Relaxed surfaces of NaHoGe2Te4 (Pm)

Miller indices refer to the conventional cell with roughly a = 8.9 Å, b = 4.3 Å, c = 7.6 Å, beta = 124.6°. A slab's termination, or an adsorbate's site, needn't be the most stable one. Unless it was free, the lattice is the bulk crystal's, which may come from another functional.

A (21-3) slab (10 Ge, 5 Ho, 5 Na and 20 Te atoms), relaxed in r2SCAN+rVV10 with the first 16 atoms held:
40
Lattice="8.8951 0 0 0.6514 12.3158 0 0 0 26.1386" pbc="T T F"
Ge 0.498 0.228 12.046
Te 0.246 3.047 12.021
Te 4.57 3.004 11.965
Na 4.83 6.116 12.01
Ge 0.73 6.362 11.99
Te 0.495 9.186 11.976
Te 5.025 9.247 11.966
Ho 5.114 12.277 11.966
Ho 2.418 3.022 14.119
Te 2.526 6.065 14.118
Ge 7.581 9.423 14.143
Te 7.346 12.247 14.129
Te 2.98 12.308 14.119
Ge 7.349 3.289 14.199
Te 7.097 6.108 14.174
Na 2.786 9.177 14.163
Te 4.492 2.983 7.771
Te 4.924 9.142 7.777
Ge 4.527 0.336 8.125
Ge 4.911 6.418 8.242
Na 6.907 3.029 9.731
Te 7.142 6.167 9.732
Ge 2.803 3.345 9.849
Te 2.555 6.159 9.776
Te 7.303 12.151 9.824
Te 2.942 12.31 9.8
Ho 7.035 9.101 9.892
Ge 3.219 9.453 9.891
Te 4.73 2.964 16.147
Ho 9.193 6.126 16.144
Te 0.6 9.163 16.248
Ge 4.929 0.253 16.281
Te 0.302 3.153 16.326
Te 5.083 9.109 16.269
Na 0.025 0.018 16.401
Ge 5.455 6.402 16.44
Ho 7.245 9.334 18.068
Na 6.786 3.058 18.359
Te 7.32 6.37 18.554
Te 7.253 12.23 18.558

A (21-3) slab (16 Ge, 8 Ho, 8 Na and 32 Te atoms), relaxed in r2SCAN+rVV10 with the first 24 atoms held:
64
Lattice="8.8951 0 0 0.6514 12.3158 0 0 0 32.5973" pbc="T T F"
Ho 2.418 3.022 14.119
Te 2.526 6.065 14.118
Ge 7.581 9.423 14.143
Te 7.346 12.247 14.129
Te 2.98 12.308 14.119
Ge 7.349 3.289 14.199
Te 7.097 6.108 14.174
Na 2.786 9.177 14.163
Ge 4.886 0.169 16.296
Te 4.651 2.992 16.282
Te 0.285 3.054 16.272
Ho 0.374 6.083 16.272
Te 9.377 9.126 16.271
Te 5.052 9.169 16.327
Na 0.742 12.238 16.316
Ge 5.305 6.35 16.352
Ge 2.842 3.23 18.449
Te 2.607 6.053 18.435
Te 7.136 6.115 18.425
Ho 7.225 9.144 18.425
Te 7.332 12.187 18.424
Na 6.941 2.983 18.469
Ge 3.26 9.411 18.505
Te 3.008 12.23 18.48
Te 4.461 2.996 7.798
Te 4.883 9.181 7.796
Ge 4.454 0.337 8.144
Ge 4.905 6.458 8.209
Na 6.901 3.035 9.714
Te 7.156 6.182 9.668
Te 2.237 0.017 9.836
Te 2.562 6.173 9.753
Te 7.283 12.143 9.787
Ge 2.818 3.371 9.885
Ho 6.955 9.098 9.934
Ge 3.182 9.482 9.922
Na 4.889 6.086 11.908
Te 9.362 9.173 11.942
Ho 5.124 12.311 11.91
Te 4.618 2.998 12.018
Te 0.22 3.053 12.034
Ge 0.77 6.422 11.969
Te 4.956 9.246 12.036
Ge 0.42 0.307 12.152
Te 4.623 2.942 20.649
Na 4.922 6.064 20.552
Ge 0.703 6.286 20.56
Te 0.598 9.096 20.559
Te 5.082 9.181 20.605
Ho 5.182 12.2 20.568
Te 0.198 2.919 20.701
Ge 0.342 0.069 20.859
Ho 2.343 2.971 22.616
Te 7.523 12.136 22.62
Te 2.669 6.003 22.658
Te 7.15 6.024 22.743
Ge 7.722 9.371 22.71
Te 3.046 12.311 22.817
Ge 7.477 3.311 22.934
Na 2.805 9.168 22.87
Ho 0.456 6.193 24.508
Na 0.677 12.237 24.869
Te 0.474 3.239 25.029
Te 9.365 9.089 25.001
